Relaxed point defects in Li2TeO4 (P4122)

Each is one defect in a periodic cell, named by the atoms that it adds and removes. Nearby atoms may have rearranged, and its site needn't be the most stable one. Unless it was free, the lattice is the bulk crystal's, which may come from another functional.

O in place of one Te atom (Li32O65Te15, charge -6), loosely relaxed in r2SCAN:
112
Lattice="6.0364 6.0364 -8.305 6.0364 -6.0364 -8.305 -6.0364 6.0364 -8.305" pbc="T T T"
Li 4.802 5.991 -22.841
O 5.99 4.453 -22.677
O 4.476 3.196 -20.803
Te 3.074 4.637 -20.732
Li 6.058 4.852 -20.741
O 4.431 5.898 -20.676
O 7.731 3.154 -20.615
Li 4.492 7.527 -19.751
O 2.804 1.595 -18.801
O 6.214 1.659 -18.807
O 2.964 4.366 -18.795
Te 7.419 3.045 -18.689
O 6.238 4.457 -18.677
O 8.946 1.713 -18.574
O 2.884 7.717 -18.533
Li 4.579 4.468 -17.571
Li 5.523 1.28 -16.908
O 7.734 2.962 -16.766
O 10.42 0.209 -16.67
O 7.585 0.259 -16.706
O 1.375 2.833 -16.725
O 1.698 8.973 -16.728
O 1.419 0.262 -16.594
Te 8.996 1.388 -16.635
O 1.612 6.242 -16.552
O 4.413 6.215 -16.647
Te 3.029 7.425 -16.584
O 4.635 2.997 -16.419
O 2.085 1.365 -16.141
Li 1.534 4.488 -15.552
Li 7.41 4.512 -15.549
Li 4.76 0.101 -14.79
O 9.153 1.662 -14.69
Te 4.73 2.917 -14.577
Te -1.405 3.008 -14.552
O -0.206 4.413 -14.571
O 3.142 7.713 -14.65
O -0.221 1.614 -14.45
Li 4.792 5.975 -14.519
Li -1.235 6.125 -14.5
Te -1.267 9.07 -14.478
O 6.065 1.646 -14.4
O 3.155 4.4 -14.393
O 5.878 4.417 -14.431
O -0.035 7.668 -14.396
O 9.311 -1.605 -14.349
O 3.467 1.598 -14.227
Li 1.675 1.532 -13.674
Li 7.584 1.45 -13.444
Li 1.565 7.526 -13.431
O -1.73 3.103 -12.622
Li 0.054 4.805 -12.553
O 1.688 -0.172 -12.529
O 4.48 3.293 -12.477
Te 3.056 4.632 -12.473
Li 5.974 4.795 -12.471
O 1.654 5.861 -12.535
O 7.707 -2.822 -12.368
Te 3.07 -1.382 -12.431
Li 6.145 -1.287 -12.435
O 7.732 -0.153 -12.416
O 1.674 3.153 -12.421
O -1.623 5.819 -12.441
O 4.384 5.93 -12.412
O 7.695 3.125 -12.296
O 4.509 -0.277 -12.195
Li 4.419 1.558 -11.543
Li -1.588 7.543 -11.397
Li 4.547 7.515 -11.424
O 0.072 4.388 -10.679
O 0.079 1.584 -10.561
O 6.176 -4.445 -10.492
O 2.904 -1.663 -10.497
Te 1.29 3 -10.47
O -3.142 4.383 -10.535
O 2.839 4.397 -10.531
Te 7.53 -3.159 -10.384
Li 7.299 -0.042 -10.374
Li 1.265 0.067 -10.421
O 2.719 1.634 -10.444
O 6.209 1.647 -10.404
Te 7.406 3.046 -10.361
Li 1.115 5.991 -10.402
O 6.329 -1.71 -10.32
O 6.269 4.488 -10.29
Li -4.546 6.128 -10.308
Li -1.456 4.511 -9.468
Li 4.642 -1.508 -9.386
Li 4.527 4.526 -9.29
O 1.196 3.101 -8.615
Li 5.901 -4.661 -8.491
Li 0.021 1.326 -8.367
O 1.559 0.059 -8.293
O 4.447 0.082 -8.333
Te 2.991 1.3 -8.299
Li 5.988 1.333 -8.26
O 4.372 -3.148 -8.182
O -1.661 2.869 -8.163
O -1.11 5.684 -8.245
O 4.787 3.078 -8.042
Li 0.514 4.837 -7.825
Li -4.536 4.617 -7.195
O -0.181 1.597 -6.182
Te -1.351 3.027 -6.209
O 3.113 -1.69 -6.12
O 3.377 1.658 -6.103
O -2.858 4.385 -6.068
O -0.12 4.365 -6.062
Li 1.601 1.564 -5.19
O 1.61 -0.205 -4.272
O -1.698 3.077 -4.273
Te 3.002 -1.393 -4.177
